Relaxed point defects in KGd2S2H2 (P63/mmc)

Each is one defect in a periodic cell, named by the atoms that it adds and removes. Nearby atoms may have rearranged, and its site needn't be the most stable one. Unless it was free, the lattice is the bulk crystal's, which may come from another functional.

One interstitial H atom (Gd12H13K6S12, net moment 87.3 μB), relaxed in r2SCAN with the lattice free:
43
Lattice="-5.918 -3.4167 0 5.918 -3.4167 0 0 0 20.9303" pbc="T T T"
H -1.971 -5.66 0.777
H 1.974 -5.66 0.777
H 0.001 -2.244 0.777
Gd -3.945 -4.521 1.528
Gd 0.001 -4.523 1.528
Gd 3.948 -4.521 1.528
S 0.001 -6.799 3.062
S -1.971 -3.383 3.059
S 1.974 -3.383 3.059
K -1.983 -5.653 5.264
K 1.986 -5.653 5.264
K 0.001 -2.258 5.264
S 0.001 -6.799 7.415
S -1.971 -3.383 7.482
S 1.974 -3.383 7.482
Gd 0.001 -4.554 9.005
Gd -3.972 -4.505 9.005
Gd 3.975 -4.505 9.005
H -2.036 -5.623 9.727
H 2.039 -5.623 9.727
H 0.001 -2.318 9.727
H 0.001 -6.799 10.49
H -3.879 -4.559 11.253
H 3.882 -4.559 11.253
H 0.001 -4.447 11.253
Gd -1.943 -5.677 11.974
Gd 1.946 -5.677 11.974
Gd 0.001 -2.211 11.974
S -1.971 -3.383 13.498
S 1.974 -3.383 13.498
S 0.001 -6.799 13.564
K -3.932 -4.529 15.716
K 0.001 -4.507 15.716
K 3.935 -4.529 15.716
S 0.001 -6.799 17.918
S -1.971 -3.383 17.92
S 1.974 -3.383 17.92
Gd -1.97 -5.661 19.452
Gd 1.973 -5.661 19.452
Gd 0.002 -2.242 19.452
H -3.944 -4.522 20.203
H 0.002 -4.522 20.203
H 3.947 -4.522 20.203
